Relaxed surfaces of Mn3Fe3Ga2 (P-4m2)

Miller indices refer to the conventional cell with roughly a = 3.7 Å, c = 7.4 Å. A slab's termination, or an adsorbate's site, needn't be the most stable one. Unless it was free, the lattice is the bulk crystal's, which may come from another functional.

A (112) slab (15 Fe, 10 Ga and 15 Mn atoms, net moment 32.6 μB), relaxed in r2SCAN:
40
Lattice="5.204 0 0 0 9.3056 0 0 0 22.9524" pbc="T T F"
Ga 3.902 4.008 7.022
Mn 1.308 4.067 7.049
Mn 5.179 6.382 7.034
Mn 1.299 8.743 6.984
Ga 3.894 8.84 7.086
Fe 2.603 6.386 7.174
Fe 0.044 1.747 7.332
Fe 2.556 1.745 7.324
Fe 0.004 0.286 9.346
Fe 2.6 0.284 9.347
Mn 3.9 2.651 9.329
Fe 0.006 4.948 9.281
Mn 2.619 4.929 9.299
Mn 3.912 7.249 9.264
Ga 1.303 7.318 9.313
Ga 1.3 2.611 9.353
Mn 1.306 5.787 11.431
Ga 3.904 1.125 11.462
Mn 1.306 1.184 11.521
Fe 2.601 3.485 11.476
Mn 5.181 3.485 11.476
Ga 3.904 5.845 11.49
Fe 0.003 8.138 11.476
Fe 2.614 8.138 11.476
Mn 3.9 4.319 13.623
Ga 1.3 4.359 13.6
Fe 0.004 6.685 13.606
Fe 2.6 6.686 13.605
Ga 1.303 8.958 13.639
Fe 0.006 2.023 13.671
Mn 2.619 2.041 13.653
Mn 3.912 9.027 13.689
Fe 0.044 5.223 15.621
Fe 2.556 5.225 15.629
Fe 2.603 0.584 15.778
Mn 5.179 0.588 15.919
Mn 1.308 2.903 15.903
Ga 3.902 2.963 15.931
Ga 3.894 7.435 15.866
Mn 1.299 7.533 15.968

A (113) slab (36 Fe, 24 Ga and 36 Mn atoms, net moment 82.2 μB), relaxed in r2SCAN:
96
Lattice="5.204 0 0 0 21.9497 0 0 0 25.2541" pbc="T T F"
Fe 0.168 0.871 7.307
Fe 2.71 0.939 7.404
Ga 3.943 3.169 7.489
Mn 3.86 14.185 7.547
Ga 1.246 14.354 7.491
Mn 1.337 3.188 7.552
Mn 5.199 5.437 7.986
Mn 2.556 16.495 7.982
Fe 2.629 5.431 8.109
Fe 5.176 16.472 8.069
Mn 3.847 18.8 8.257
Mn 1.311 7.753 8.376
Ga 1.239 18.844 8.417
Ga 3.907 7.824 8.502
Fe 2.545 20.988 9.011
Fe 5.111 20.994 8.997
Fe 0.056 9.934 9.172
Fe 2.563 9.932 9.177
Mn 1.316 12.287 9.169
Ga 3.923 12.184 9.326
Ga 1.325 1.314 9.501
Mn 3.938 1.346 9.467
Fe 2.583 14.531 9.803
Mn 5.198 14.522 9.828
Fe 0.024 3.604 9.915
Mn 2.644 3.582 9.91
Mn 3.933 5.854 10.333
Mn 1.291 16.831 10.276
Ga 3.888 16.891 10.31
Ga 1.321 5.903 10.39
Fe 2.567 19.117 10.747
Fe 5.17 19.115 10.752
Fe 0.019 8.122 10.868
Fe 2.612 8.118 10.873
Ga 3.851 21.377 11.226
Ga 1.302 10.429 11.313
Mn 3.909 10.434 11.33
Mn 1.241 21.405 11.273
Mn 2.606 12.702 11.626
Fe 2.583 1.722 11.738
Mn 5.171 1.737 11.736
Fe 0.017 12.69 11.65
Ga 1.312 15.012 12.141
Mn 3.914 14.96 12.08
Mn 1.312 3.984 12.178
Ga 3.906 4.045 12.236
Fe 0.018 17.27 12.579
Fe 2.621 17.27 12.581
Fe 0.019 6.271 12.673
Fe 2.62 6.272 12.675
Ga 1.304 19.497 13.018
Ga 3.914 8.529 13.113
Mn 3.914 19.558 13.076
Mn 1.312 8.582 13.174
Mn 2.569 21.805 13.518
Fe 5.185 21.82 13.516
Mn 0.004 10.839 13.628
Fe 2.619 10.852 13.604
Mn 1.307 13.107 13.924
Ga 3.905 13.113 13.941
Mn 3.843 2.137 13.981
Ga 1.249 2.165 14.028
Fe 0.01 15.423 14.381
Fe 2.621 15.419 14.386
Fe 2.568 4.426 14.502
Fe 5.169 4.425 14.507
Ga 1.286 6.651 14.944
Ga 3.923 17.638 14.864
Mn 1.331 17.687 14.921
Mn 3.893 6.71 14.978
Fe 2.626 19.937 15.34
Mn 0.042 19.96 15.344
Mn 2.596 9.02 15.426
Fe 5.185 9.01 15.451
Mn 1.336 0.246 15.787
Ga 3.927 0.278 15.753
Ga 1.321 11.358 15.928
Mn 3.918 11.254 16.085
Fe 2.658 13.608 16.082
Fe 5.165 13.609 16.077
Fe 5.147 2.554 16.243
Fe 2.509 2.547 16.258
Ga 3.841 4.697 16.837
Ga 1.305 15.718 16.752
Mn 3.913 15.788 16.878
Mn 1.245 4.741 16.997
Fe 0.027 18.11 17.145
Fe 2.574 7.069 17.185
Mn 5.158 7.047 17.272
Mn 2.597 18.104 17.268
Mn 1.258 9.356 17.707
Mn 3.939 20.353 17.702
Ga 3.848 9.187 17.763
Ga 1.34 20.372 17.766
Fe 0.108 0.652 17.85
Fe 2.77 0.72 17.948
